Relaxed structures: P213 CoSi(100) on Pbcn CaB2O4(101)

3 cells of CoSi(100) on 1 of CaB2O4(101), with [010] along [010]; the film is strained by +0.0% and −2.3% in the plane and +1.1% along its normal. The learned potential PET-MAD placed the film on the substrate, for up to three pairs of terminations. DFT then relaxed up to 6 Å on each side of the interface, with the rest of the substrate held and the rest of the film rigid, and the same atoms of each slab alone.

The interface (28 B, 14 Ca, 36 Co, 56 O and 36 Si atoms), relaxed in r2SCAN+rVV10:
170
Lattice="4.2764 0 0 0 13.1272 0 0 0 46.08" pbc="T T F"
O 3.663 6.215 7.025
B 0.723 5.918 7.238
O 1.166 4.683 7.319
O 1.518 7.074 7.454
B 2.885 7.028 7.783
O 3.317 10.489 8.09
Ca 0.979 9.235 8.402
Ca 1.176 2.989 8.586
B 2.902 11.543 8.738
O 3.294 7.836 8.782
O 1.512 11.686 8.945
O 3.654 12.578 9.331
B 0.757 12.793 9.263
O 1.196 0.895 9.544
O 3.216 3.162 9.622
B 3.607 4.308 10.192
O 0.71 4.459 10.317
O 2.848 5.352 10.658
O 0.983 9.19 10.69
B 1.469 5.499 10.831
Ca 3.1 1.228 11.012
Ca 3.302 7.852 11.039
B 1.421 10.18 11.444
O 1.035 6.563 11.468
O 2.803 10.267 11.663
O 0.665 11.145 12.102
B 3.558 11.356 12.058
O 1.146 1.693 12.333
O 3.12 12.551 12.431
O 3.605 3.088 12.734
B 0.715 2.87 12.768
O 1.467 3.96 13.192
B 2.853 4.056 13.391
O 3.289 7.718 13.381
Ca 0.975 6.386 13.762
Ca 1.163 12.95 13.762
O 3.289 5.054 14.143
B 2.853 8.716 14.133
O 1.467 8.812 14.332
O 3.605 9.684 14.79
B 0.715 9.903 14.756
O 3.126 0.265 15.074
O 1.151 11.088 15.151
O 0.671 1.669 15.436
B 3.561 1.45 15.47
O 2.809 2.541 15.894
B 1.423 2.637 16.093
O 0.988 6.299 16.083
Ca 3.301 4.967 16.464
Ca 3.114 11.531 16.464
O 0.988 3.635 16.845
B 1.423 7.297 16.835
O 2.809 7.393 17.034
O 0.671 8.265 17.492
B 3.561 8.483 17.458
O 1.151 11.973 17.776
O 3.126 9.669 17.853
O 3.605 0.25 18.138
B 0.715 0.031 18.172
O 1.467 1.122 18.596
B 2.853 1.218 18.795
O 3.289 4.88 18.785
Ca 0.975 3.548 19.166
Ca 1.163 10.111 19.166
O 3.289 2.216 19.547
B 2.853 5.878 19.537
O 1.467 5.974 19.736
O 3.605 6.846 20.194
B 0.715 7.064 20.16
O 3.087 10.502 20.516
O 1.152 8.242 20.579
O 0.637 11.915 20.79
B 3.527 11.702 20.852
O 2.775 12.809 21.221
B 1.391 12.891 21.427
O 0.995 3.475 21.489
Ca 3.294 2.11 21.817
Ca 3.104 8.67 21.925
O 0.939 0.753 22.176
B 1.421 4.504 22.206
O 2.804 4.613 22.423
O 0.667 5.509 22.801
B 3.559 5.672 22.911
O 1.173 9.063 23.275
O 3.15 6.817 23.467
O 3.643 10.501 23.585
B 0.742 10.255 23.669
O 3.182 1.739 24.07
O 1.512 11.334 24.083
B 2.888 11.384 24.356
Ca 0.885 0.51 24.468
Ca 1.142 7.224 24.64
B 2.708 2.79 24.711
O 1.316 2.906 24.757
O 3.354 12.326 25.157
O 3.46 3.826 25.269
B 0.567 3.928 25.295
O 1.135 5.151 25.566
Si 1.241 9.254 27.229
Co 3.405 12.799 27.152
Si 1.311 4.931 27.316
Co 3.377 8.427 27.258
Si 1.256 0.515 27.411
Co 3.423 4.011 27.384
Si 3.337 10.599 27.917
Si 3.332 1.85 27.978
Si 3.324 6.262 27.953
Co 1.226 2.722 28.199
Co 1.219 7.112 28.151
Co 1.235 11.451 28.168
Co 0.303 0.522 29.438
Co 0.338 4.938 29.428
Si 2.522 8.441 29.432
Co 0.344 9.307 29.43
Si 2.526 4.044 29.491
Si 2.515 12.767 29.464
Co 2.457 1.785 30.346
Si 0.356 2.682 30.299
Co 2.457 6.191 30.336
Si 0.361 7.078 30.275
Co 2.466 10.551 30.342
Si 0.361 11.42 30.29
Co 3.347 4.004 31.641
Co 3.344 8.377 31.627
Co 3.344 12.748 31.635
Si 1.165 0.491 31.688
Si 1.168 4.879 31.683
Si 1.167 9.245 31.678
Si 3.304 1.851 32.499
Si 3.304 6.227 32.499
Si 3.304 10.603 32.499
Co 1.208 2.734 32.55
Co 1.208 7.109 32.55
Co 1.208 11.485 32.55
Co 0.322 0.544 33.839
Co 0.322 4.92 33.839
Co 0.322 9.296 33.839
Si 2.503 4.036 33.891
Si 2.503 8.412 33.891
Si 2.503 12.788 33.891
Co 2.461 1.803 34.745
Si 0.365 2.678 34.703
Co 2.461 6.179 34.745
Si 0.365 7.053 34.703
Co 2.461 10.555 34.745
Si 0.365 11.429 34.703
Co 3.352 3.985 36.009
Co 3.352 8.361 36.009
Co 3.352 12.736 36.009
Si 1.178 0.492 36.094
Si 1.178 4.867 36.094
Si 1.178 9.243 36.094
Si 3.304 1.854 36.91
Co 1.205 2.733 36.899
Si 3.304 6.229 36.91
Co 1.205 7.108 36.899
Si 3.304 10.605 36.91
Co 1.205 11.484 36.899
Co 0.319 0.496 38.184
Co 0.319 4.871 38.184
Co 0.319 9.247 38.184
Si 2.489 4.01 38.44
Si 2.489 8.386 38.44
Si 2.489 12.762 38.44
Co 2.44 1.829 39.007
Co 2.44 6.204 39.007
Co 2.44 10.58 39.007
Si 0.297 2.647 39.076
Si 0.297 7.023 39.076
Si 0.297 11.398 39.076

The strained slab of P213 CoSi(100) alone (36 Co and 36 Si atoms), relaxed in r2SCAN+rVV10:
72
Lattice="4.2764 0 0 0 13.1272 0 0 0 25.6" pbc="T T F"
Si 1.268 0.457 6.914
Si 1.268 4.833 6.914
Si 1.268 9.209 6.914
Co 3.402 4.013 6.958
Co 3.402 8.389 6.958
Co 3.402 12.764 6.958
Si 3.345 1.827 7.54
Si 3.345 6.203 7.541
Si 3.345 10.578 7.541
Co 1.239 2.676 7.767
Co 1.239 7.052 7.767
Co 1.239 11.428 7.767
Co 0.355 0.533 9.053
Si 2.527 4.031 9.072
Co 0.355 4.909 9.053
Si 2.527 8.407 9.072
Co 0.355 9.285 9.053
Si 2.527 12.782 9.072
Co 2.476 1.79 9.947
Si 0.374 2.671 9.888
Co 2.476 6.166 9.947
Si 0.374 7.047 9.888
Co 2.476 10.541 9.947
Si 0.374 11.423 9.888
Co 3.359 3.987 11.241
Co 3.359 8.363 11.241
Co 3.359 12.738 11.241
Si 1.181 0.484 11.29
Si 1.181 4.86 11.29
Si 1.181 9.235 11.29
Si 3.319 1.838 12.106
Si 3.319 6.214 12.106
Si 3.319 10.59 12.106
Co 1.223 2.721 12.157
Co 1.223 7.096 12.157
Co 1.223 11.472 12.157
Co 0.337 0.531 13.446
Co 0.337 4.907 13.446
Co 0.337 9.283 13.446
Si 2.518 4.023 13.498
Si 2.518 8.399 13.498
Si 2.518 12.775 13.498
Si 0.38 2.665 14.31
Si 0.38 7.04 14.31
Si 0.38 11.416 14.31
Co 2.476 1.79 14.352
Co 2.476 6.166 14.352
Co 2.476 10.542 14.352
Co 3.367 3.972 15.616
Co 3.367 8.348 15.616
Co 3.367 12.723 15.616
Si 1.193 0.479 15.7
Si 1.193 4.854 15.7
Si 1.193 9.23 15.7
Si 3.319 1.841 16.516
Co 1.22 2.72 16.506
Si 3.319 6.216 16.516
Co 1.22 7.095 16.506
Si 3.319 10.592 16.516
Co 1.22 11.471 16.506
Co 0.334 0.483 17.791
Co 0.334 4.858 17.791
Co 0.334 9.234 17.791
Si 2.504 3.997 18.046
Si 2.504 8.373 18.046
Si 2.504 12.749 18.046
Co 2.455 1.816 18.614
Co 2.455 6.191 18.614
Co 2.455 10.567 18.614
Si 0.312 2.634 18.682
Si 0.312 7.01 18.682
Si 0.312 11.386 18.682
